Relaxed structures from a DFT study of these cases:
- the reaction O-H* + Ru(dmpd)2 → O-Ru(dmpd)* + Hdmpd (Ru(dmpd)2 = bis(2,4-dimethylpentadienyl)ruthenium) on amorphous SiO2 with 4.1 OH per nm²
- bis(2,4-dimethylpentadienyl)ruthenium adsorbed on amorphous SiO2 with 4.1 OH per nm²

They can include metastable forms and reference structures, such as a clean host or a free molecule. Learned potentials proposed many of the starting structures, and made any amorphous part.

A slab (C7H22O60RuSi29), relaxed in r2SCAN+rVV10 with the first 34 atoms held:
119
Lattice="12.0481 0 0 -0.1842 12.0409 0 0 0 32.5" pbc="T T F"
H 6.495 8.504 6
H 1.397 2.37 6.221
H 5.891 4.253 6.189
H 11.44 11.547 6.236
O 0.269 11.59 6.618
O 0.771 2.226 6.933
O 8.161 3.645 7.092
H 10.634 4.226 7.212
Si 6.606 3.958 7.436
Si 6.571 8.685 7.449
Si 0.771 0.764 7.654
O 7.192 10.182 7.744
H 2.94 4.14 7.884
Si 9.444 3.98 8.027
O 5.941 2.668 8.148
O 7.549 7.546 8.092
O 5.076 8.57 8.086
O 2.237 0.405 8.21
O 6.488 5.182 8.481
O 9.145 0.083 8.704
O 11.695 0.874 8.784
O 9.067 5.368 8.81
O 3.884 10.753 8.875
O 9.703 2.679 8.951
Si 7.654 6.183 8.968
Si 7.948 10.878 9
Si 3.326 0.06 9.346
Si 10.2 1.178 9.301
Si 4.285 9.267 9.312
O 8.806 9.659 9.647
O 2.968 8.441 9.835
O 6.863 11.426 10.101
O 5.329 9.28 10.562
O 2.308 11.819 10.685
Si 3.016 4.299 9.327
O 3.017 5.896 9.452
O 4.47 1.165 9.66
Si 5.366 2.516 9.67
O 4.381 3.747 9.988
O 1.803 3.609 10.154
O 7.323 6.417 10.537
Si 2.853 7.019 10.569
O 6.525 2.628 10.81
O 10.349 1.093 10.901
Si 9.196 9.478 11.219
O 1.41 6.775 11.276
O 11.722 3.279 11.538
O 10.677 10.004 11.522
O 4.135 7.026 11.576
Si 1.287 3.311 11.66
O 9.003 7.961 11.712
Si 7.106 11.493 11.706
O 9.039 3.184 11.765
Si 10.446 2.361 11.914
Si 4.964 8.398 11.908
O 7.958 0.866 12.034
Si 7.608 2.439 12.009
Si 7.66 7.084 11.964
Si 2.005 0.28 12.138
O 8.173 10.361 12.103
O 1.945 1.916 12.203
O 0.334 11.782 12.376
O 6.408 7.995 12.489
O 1.68 4.563 12.658
Si 1.176 6.119 12.745
O 5.861 11.324 12.728
O 3.97 9.252 12.847
Si 11.417 10.587 12.836
O 7.945 6.057 13.174
O 2.765 11.621 13.263
O 10.72 1.837 13.401
O 11.715 6.141 13.36
O 0.224 9.318 13.377
O 7.133 2.77 13.52
O 1.965 7.171 13.715
Si 3.374 10.275 13.947
O 10.382 11.243 13.913
Si 1.175 8.456 14.368
Si 5.954 11.293 14.379
Si 10.331 0.727 14.519
H 2.082 2.539 14.636
H 8.036 10.504 14.624
Si 8.239 6.475 14.731
O 8.749 0.949 14.807
Si 11.198 6.613 14.847
O 9.709 7.193 14.759
O 6.222 0.746 14.946
Si 7.393 1.861 14.872
O 2.293 9.494 14.883
O 7.131 10.282 14.876
O 4.571 10.686 14.934
H 7.046 8.364 15.122
H 3.081 1.232 15.382
O 7.116 7.427 15.362
O 0.168 7.751 15.436
C 2.349 2.013 15.55
H 1.869 4.609 15.634
O 8.338 5.131 15.643
O 11.192 0.971 15.833
H 9.241 4.936 15.94
O 11.104 5.333 15.859
H 7.53 3.713 16.06
H 11.89 4.822 16.067
O 7.292 2.773 16.178
C 2.267 4.331 16.614
H 2.72 11.854 16.567
C 2.382 2.836 16.724
H 3.26 4.785 16.671
Ru 0.763 1.464 16.765
C 1.883 11.972 17.246
H 1.66 4.77 17.41
H 1.397 11.028 17.487
C 2.359 2.258 18.022
C 2.1 0.893 18.31
H 2.226 2.953 18.846
C 1.665 0.524 19.699
H 0.721 11.783 19.667
H 1.269 1.377 20.249
H 2.517 0.122 20.257

A slab (C7H22O60RuSi29), relaxed in r2SCAN+rVV10 with the first 34 atoms held:
119
Lattice="12.0481 0 0 -0.1842 12.0409 0 0 0 32.5" pbc="T T F"
H 6.495 8.504 6
H 1.397 2.37 6.221
H 5.891 4.253 6.189
H 11.44 11.547 6.236
O 0.269 11.59 6.618
O 0.771 2.226 6.933
O 8.161 3.645 7.092
H 10.634 4.226 7.212
Si 6.606 3.958 7.436
Si 6.571 8.685 7.449
Si 0.771 0.764 7.654
O 7.192 10.182 7.744
H 2.94 4.14 7.884
Si 9.444 3.98 8.027
O 5.941 2.668 8.148
O 7.549 7.546 8.092
O 5.076 8.57 8.086
O 2.237 0.405 8.21
O 6.488 5.182 8.481
O 9.145 0.083 8.704
O 11.695 0.874 8.784
O 9.067 5.368 8.81
O 3.884 10.753 8.875
O 9.703 2.679 8.951
Si 7.654 6.183 8.968
Si 7.948 10.878 9
Si 3.326 0.06 9.346
Si 10.2 1.178 9.301
Si 4.285 9.267 9.312
O 8.806 9.659 9.647
O 2.968 8.441 9.835
O 6.863 11.426 10.101
O 5.329 9.28 10.562
O 2.308 11.819 10.685
Si 3.019 4.291 9.327
O 3.012 5.887 9.454
O 4.468 1.166 9.661
Si 5.367 2.514 9.669
O 4.388 3.749 9.989
O 1.814 3.575 10.146
O 7.322 6.415 10.537
Si 2.852 7.017 10.564
O 6.524 2.618 10.811
O 10.346 1.092 10.901
Si 9.193 9.474 11.218
O 1.401 6.783 11.258
O 11.723 3.277 11.523
O 10.675 9.997 11.524
O 4.132 7.024 11.573
Si 1.287 3.302 11.654
O 9 7.958 11.712
Si 7.104 11.491 11.707
O 9.034 3.185 11.757
Si 10.443 2.368 11.905
Si 4.962 8.396 11.908
O 7.96 0.862 12.044
Si 7.607 2.435 12.01
Si 7.658 7.08 11.966
Si 2.002 0.271 12.141
O 8.168 10.355 12.102
O 1.934 1.91 12.231
O 0.333 11.77 12.383
O 6.404 7.988 12.49
O 1.684 4.567 12.627
Si 1.172 6.119 12.722
O 5.858 11.323 12.726
O 3.968 9.251 12.847
Si 11.403 10.583 12.844
O 7.947 6.052 13.174
O 11.71 6.13 13.325
O 2.763 11.618 13.27
O 10.718 1.857 13.397
O 0.193 9.315 13.41
O 7.132 2.771 13.519
O 1.958 7.171 13.693
O 10.352 11.258 13.893
Si 3.37 10.266 13.954
H 3.312 3.109 14.346
Si 1.163 8.44 14.374
Si 5.952 11.287 14.378
Si 10.334 0.739 14.518
H 8.036 10.489 14.604
Si 8.25 6.46 14.732
O 8.763 0.985 14.838
Si 11.209 6.558 14.831
O 9.725 7.163 14.767
O 6.227 0.741 14.941
Si 7.387 1.868 14.877
O 2.285 9.481 14.88
O 7.132 10.279 14.871
O 4.57 10.682 14.935
H 3.08 4.68 15.139
H 7.055 8.349 15.131
C 3.391 3.646 15.292
O 7.13 7.412 15.369
O 0.176 7.695 15.434
H 2.838 1.048 15.452
H 4.449 3.644 15.574
O 8.347 5.111 15.64
O 11.267 0.93 15.788
O 11.12 5.247 15.794
H 11.827 4.569 15.856
H 9.262 4.909 15.9
H 7.518 3.719 16.066
O 7.246 2.786 16.177
Ru 0.557 2.238 16.325
C 2.491 1.524 16.368
C 2.609 2.955 16.369
H 1.895 4.813 17.119
H 2.69 0.926 17.251
C 1.866 3.739 17.284
C 0.838 3.272 18.155
C 0.623 1.863 18.336
H -0.073 5.237 18.278
H 1.427 1.193 18.621
H 11.71 1.591 18.767
H 10.929 3.897 18.777
C 11.954 4.27 18.779
H 0.192 4.417 19.825
